Relaxed surfaces of BiHf3BSi3O16 (P-4m2)

Miller indices refer to the conventional cell with roughly a = 6.5 Å, c = 5.9 Å. A slab's termination, or an adsorbate's site, needn't be the most stable one. Unless it was free, the lattice is the bulk crystal's, which may come from another functional.

A (100) slab (2 B, 2 Bi, 6 Hf, 32 O and 6 Si atoms), relaxed in r2SCAN+rVV10 with the first 20 atoms held:
48
Lattice="5.8827 0 0 0 6.5572 0 0 0 27.2662" pbc="T T F"
Hf 1.558 0 11.997
Si 4.434 0 11.997
O 3.386 1.218 11.997
O 1.076 2.066 11.997
Si 0 3.279 11.997
Hf 2.941 3.279 11.997
O 1.076 4.491 11.997
O 3.386 5.339 11.997
O 5.554 0 13.167
O 4.807 3.279 13.209
O 1.966 0 14.124
O 2.497 3.279 14.057
Bi 0 0 15.275
B 2.941 0 15.275
O 3.917 1.151 15.275
O 0.328 2.108 15.275
Si 1.449 3.279 15.275
Hf 4.325 3.279 15.275
O 0.328 4.449 15.275
O 3.917 5.406 15.275
O 2.701 3.279 7.477
O 1.943 0 7.649
O 0.314 2.143 8.494
Si 1.513 3.279 8.543
O 0.314 4.414 8.494
Bi 0.08 0 8.732
O 3.951 1.142 8.715
O 3.951 5.415 8.715
B 2.939 0 8.759
Hf 4.295 3.279 8.753
O 2.017 0 9.947
O 2.43 3.279 9.911
O 5.554 0 10.815
O 4.805 3.279 10.777
O 1.961 0 16.429
O 2.513 3.279 16.494
O 4.87 3.279 17.342
O 5.517 0 17.375
Hf 1.524 0 18.452
Hf 3.028 3.279 18.523
Si 4.51 0 18.708
O 3.378 1.183 18.697
O 1.138 2.096 18.671
Si 5.875 3.279 18.674
O 1.138 4.462 18.671
O 3.378 5.374 18.697
O 5.732 0 19.734
O 4.689 3.279 19.754

A (112) slab (5 B, 5 Bi, 15 Hf, 80 O and 15 Si atoms), relaxed in r2SCAN+rVV10:
120
Lattice="9.2732 0 0 0 10.9818 0 0 0 27.3833" pbc="T T F"
O 0.844 1.414 7.42
O 0.929 7.102 7.597
O 1.54 9.802 7.579
O 1.685 4.4 7.672
O 7.836 4.365 7.992
O 3.802 1.744 8.1
O 7.855 9.98 8.095
Bi 0.263 3.137 8.29
O 3.751 7.447 8.364
Hf 2.192 0.324 8.581
Hf 2.229 6.13 8.645
Hf 0.218 8.655 8.579
Si 4.354 2.954 8.903
Si 7.354 0.181 8.958
O 3.93 4.474 9.031
O 7.859 1.684 9.095
O 7.943 7.088 9.093
B 4.338 8.397 9.11
Si 7.872 5.472 9.198
O 3.806 9.726 9.27
O 1.443 2.21 9.797
O 0.143 5.024 9.873
O 0.862 10.43 9.904
O 5.455 2.846 10.048
O 1.412 7.658 9.986
O 5.407 8.218 9.957
O 6.191 0.178 10.051
O 6.482 5.449 10.11
O 3.13 0.736 10.634
O 8.357 8.961 10.714
O 3.12 6.101 10.779
O 8.3 3.465 11.142
Hf 4.726 4.758 11.148
Hf 6.956 7.447 11.053
Si 2.276 2.015 11.159
Si 9.269 10.179 11.24
Hf 6.978 2.021 11.289
Si 2.311 7.401 11.289
Bi 4.553 10.276 11.27
B 9.069 4.634 11.364
O 3.197 3.285 11.547
O 8.421 0.53 11.636
O 8.345 5.916 11.783
O 3.165 8.702 11.783
O 6.046 9.148 12.224
O 5.504 6.446 12.296
O 5.391 0.956 12.418
O 5.975 3.65 12.418
O 0.83 4.559 12.381
O 1.448 1.813 12.517
O 0.83 10.023 12.615
O 1.48 7.331 12.681
O 7.765 7.849 13.143
O 3.794 5.019 13.211
O 3.76 10.587 13.328
O 7.689 2.168 13.374
Hf 2.305 3.564 13.561
Si 6.873 9.105 13.632
B 4.566 0.812 13.692
Hf 9.261 0.812 13.692
Si 4.659 6.303 13.692
Bi 9.186 6.303 13.692
Si 6.873 3.5 13.751
Hf 2.305 9.041 13.823
O 7.689 10.437 14.009
O 3.76 2.018 14.055
O 7.765 4.756 14.24
O 3.794 7.586 14.172
O 1.48 5.274 14.702
O 0.83 2.582 14.768
O 1.448 10.793 14.866
O 5.391 0.668 14.965
O 0.83 8.046 15.002
O 5.975 8.955 14.965
O 5.504 6.159 15.087
O 6.046 3.457 15.159
O 3.165 3.903 15.601
O 8.345 6.689 15.601
O 8.421 1.093 15.748
O 3.197 9.32 15.836
B 9.069 7.971 16.02
Bi 4.553 2.329 16.113
Si 9.269 2.426 16.144
Si 2.311 5.204 16.095
Hf 6.978 10.584 16.094
Hf 4.726 7.847 16.235
O 8.3 9.14 16.241
Si 2.276 10.59 16.225
Hf 6.956 5.159 16.33
O 3.12 6.504 16.604
O 3.13 0.887 16.75
O 8.357 3.644 16.669
O 6.191 1.445 17.332
O 6.482 7.156 17.273
O 5.455 9.759 17.335
O 5.407 4.387 17.426
O 1.412 4.947 17.397
O 0.862 2.175 17.479
O 0.143 7.581 17.51
O 1.443 10.395 17.586
O 3.806 2.879 18.113
Si 7.872 7.133 18.186
B 4.338 4.208 18.273
O 7.943 5.517 18.29
O 7.859 10.921 18.289
Si 7.354 1.442 18.425
O 3.93 8.131 18.353
Si 4.354 9.651 18.48
Hf 2.229 6.475 18.738
Hf 2.192 1.299 18.803
Hf 0.218 3.95 18.804
O 3.751 5.158 19.019
Bi 0.263 9.468 19.093
O 7.855 2.625 19.288
O 3.802 10.861 19.283
O 7.836 8.241 19.391
O 1.685 8.205 19.712
O 1.54 2.803 19.804
O 0.929 5.503 19.786
O 0.844 0.209 19.963

A (110) slab (3 B, 3 Bi, 9 Hf, 48 O and 9 Si atoms), relaxed in r2SCAN+rVV10 with the first 24 atoms held:
72
Lattice="5.8827 0 0 0 9.2732 0 0 0 28.3101" pbc="T T F"
O 4.807 3.779 12.137
O 1.076 5.494 12.137
O 3.917 0.814 12.18
O 1.966 8.459 12.18
Bi 0 0 12.994
B 2.941 0 12.994
Si 0 4.637 12.994
Hf 2.941 4.637 12.994
O 1.966 0.814 13.808
O 3.917 8.459 13.808
O 1.076 3.779 13.851
O 4.807 5.494 13.851
O 5.554 1.491 14.485
O 3.386 3.18 14.451
O 2.497 6.094 14.451
O 0.328 7.782 14.485
Hf 1.558 2.318 15.312
Si 4.434 2.318 15.312
Si 1.449 6.955 15.312
Hf 4.325 6.955 15.312
O 5.554 3.146 16.14
O 0.328 6.128 16.14
O 3.386 1.457 16.174
O 2.497 7.816 16.174
O 1.28 0.667 7.38
O 2.492 4.023 7.37
O 3.391 5.25 7.37
O 4.603 8.606 7.38
Si 0 0 8.16
Bi 0 4.637 8.323
Hf 2.941 0 8.409
B 2.941 4.637 8.63
O 4.87 0.962 9.09
O 1.013 8.311 9.09
O 3.953 3.915 9.332
O 1.93 5.359 9.332
O 2.542 1.458 9.804
O 0.394 3.131 9.794
O 5.489 6.142 9.794
O 3.34 7.816 9.804
Si 1.47 2.31 10.669
Hf 4.371 2.315 10.674
Hf 1.512 6.959 10.674
Si 4.413 6.964 10.669
O 0.347 1.47 11.482
O 5.536 7.803 11.482
O 2.504 3.153 11.555
O 3.378 6.121 11.555
O 1.074 0.858 16.784
O 1.965 3.837 16.787
O 3.917 5.436 16.787
O 4.809 8.415 16.784
Si 0 0 17.634
Bi 0 4.637 17.623
B 2.941 4.637 17.573
Hf 2.941 0 17.658
O 3.886 3.793 18.395
O 1.997 5.48 18.395
O 4.803 0.892 18.467
O 1.08 8.381 18.467
O 2.399 1.364 19.186
O 0.375 3.274 19.202
O 5.508 5.999 19.202
O 3.483 7.909 19.186
Hf 4.294 2.394 19.807
Hf 1.589 6.879 19.807
Si 1.407 2.317 20.141
Si 4.476 6.956 20.141
O 0.085 1.734 20.893
O 2.672 2.988 20.908
O 3.21 6.285 20.908
O 5.798 7.539 20.893

A (210) slab (4 B, 4 Bi, 12 Hf, 64 O and 12 Si atoms), relaxed in r2SCAN+rVV10 with the first 56 atoms held:
96
Lattice="5.8827 0 0 0 14.6623 0 0 0 30.3102" pbc="T T F"
O 4.807 0.924 11.844
O 2.497 8.253 11.839
O 3.386 3.309 12.007
O 3.917 10.7 11.977
O 1.076 2.55 12.386
O 0.328 9.844 12.405
O 5.554 4.922 12.509
O 1.966 12.245 12.492
Si 0 1.466 12.929
Hf 2.941 1.466 12.929
Si 1.449 8.797 12.929
Hf 4.325 8.797 12.929
O 5.554 12.673 13.348
O 1.966 5.35 13.365
O 1.076 0.382 13.471
O 0.328 7.751 13.452
O 3.386 14.286 13.85
O 3.917 6.895 13.88
O 4.807 2.008 14.013
O 2.497 9.342 14.018
Bi 0 5.865 14.395
B 2.941 5.865 14.395
Hf 1.558 13.196 14.395
Si 4.434 13.196 14.395
O 2.497 2.388 14.771
O 4.807 9.721 14.777
O 3.917 4.835 14.91
O 3.386 12.106 14.94
O 0.328 3.979 15.338
O 1.076 11.348 15.319
O 1.966 6.38 15.425
O 5.554 13.719 15.441
Si 1.449 2.932 15.861
Hf 4.325 2.932 15.861
Si 0 10.264 15.861
Hf 2.941 10.264 15.861
O 5.554 6.808 16.281
O 1.966 14.147 16.297
O 0.328 1.886 16.384
O 1.076 9.179 16.403
O 3.917 1.03 16.812
O 3.386 8.421 16.782
O 4.807 10.806 16.945
O 2.497 3.477 16.951
Bi 0 0 17.327
B 2.941 0 17.327
Hf 1.558 7.331 17.327
Si 4.434 7.331 17.327
O 4.807 3.857 17.709
O 2.497 11.185 17.704
O 3.917 13.632 17.842
O 3.386 6.242 17.872
O 1.076 5.483 18.251
O 0.328 12.776 18.27
O 1.966 0.515 18.357
O 5.554 7.854 18.374
O 2.706 2.885 7.424
O 3.496 4.026 8.011
Bi 5.856 2.993 8.512
O 2.726 14.229 8.845
B 2.976 2.932 8.865
O 0.33 0.939 9.173
O 4.004 2.057 9.337
O 1.874 3.238 9.7
Si 1.509 14.635 9.81
Hf 4.311 0.031 10.041
O 5.555 4.178 10.316
O 0.319 13.589 10.279
O 1.935 11.246 10.437
O 3.205 5.46 10.908
O 3.933 12.746 10.909
O 2.417 0.525 11.071
Si 4.374 4.501 11.423
Bi 0.073 11.757 11.446
Hf 1.578 4.366 11.518
B 2.908 11.718 11.453
Hf 4.387 11.825 18.743
Hf 2.982 4.357 18.758
Si 1.385 11.616 18.825
Si 5.823 4.464 18.875
O 5.462 0.964 19.189
O 0.207 10.655 19.288
O 1.084 3.413 19.427
O 3.315 2.577 19.872
O 4.642 4.941 19.852
O 2.525 12.108 19.909
Hf 1.449 1.418 20.168
Si 4.458 1.532 20.397
O 4.836 12.563 20.674
O 3.323 0.46 20.933
O 1.002 14.296 21.219
O 5.668 2.003 21.32
Hf 2.928 13.21 21.641
Si 5.866 13.129 21.883
O 1.274 12.295 22.452
O 4.58 13.47 22.84

A (100) slab (3 B, 3 Bi, 9 Hf, 48 O and 9 Si atoms), relaxed in r2SCAN+rVV10 with the first 28 atoms held:
72
Lattice="5.8827 0 0 0 6.5572 0 0 0 33.8234" pbc="T T F"
O 5.554 0 13.167
O 4.807 3.279 13.209
O 1.966 0 14.124
O 2.497 3.279 14.057
Bi 0 0 15.275
B 2.941 0 15.275
O 3.917 1.151 15.275
O 0.328 2.108 15.275
Si 1.449 3.279 15.275
Hf 4.325 3.279 15.275
O 0.328 4.449 15.275
O 3.917 5.406 15.275
O 1.966 0 16.427
O 2.497 3.279 16.494
O 4.807 3.279 17.342
O 5.554 0 17.384
Hf 1.558 0 18.554
Si 4.434 0 18.554
O 3.386 1.218 18.554
O 1.076 2.066 18.554
Si 0 3.279 18.554
Hf 2.941 3.279 18.554
O 1.076 4.491 18.554
O 3.386 5.339 18.554
O 5.554 0 19.724
O 4.807 3.279 19.766
O 2.497 3.279 20.614
O 1.966 0 20.681
O 2.71 3.279 7.471
O 1.954 0 7.662
O 0.318 2.143 8.482
Si 1.517 3.279 8.53
O 0.318 4.414 8.482
Bi 0.091 0 8.739
O 3.959 1.143 8.723
O 3.959 5.415 8.723
B 2.949 0 8.772
Hf 4.302 3.279 8.751
O 2.426 3.279 9.904
O 2.031 0 9.962
O 5.565 0 10.816
O 4.803 3.279 10.773
Hf 1.571 0 12.018
Si 4.442 0 11.992
O 3.403 1.227 12.012
O 1.067 2.065 11.998
Hf 2.92 3.279 11.98
Si 5.877 3.279 11.999
O 1.067 4.492 11.998
O 3.403 5.331 12.012
B 2.939 0 21.809
Bi 5.847 0 21.832
O 3.905 1.154 21.817
O 0.347 2.103 21.835
Si 1.463 3.279 21.841
Hf 4.348 3.279 21.836
O 0.347 4.454 21.835
O 3.905 5.403 21.817
O 1.959 0 22.979
O 2.531 3.279 23.055
O 5.512 0 23.929
O 4.882 3.279 23.9
Hf 1.531 0 24.995
Hf 3.034 3.279 25.082
O 1.145 2.095 25.227
Si 0.001 3.279 25.233
O 1.145 4.462 25.227
Si 4.513 0 25.268
O 3.382 1.183 25.254
O 3.382 5.374 25.254
O 5.74 0 26.286
O 4.696 3.279 26.311
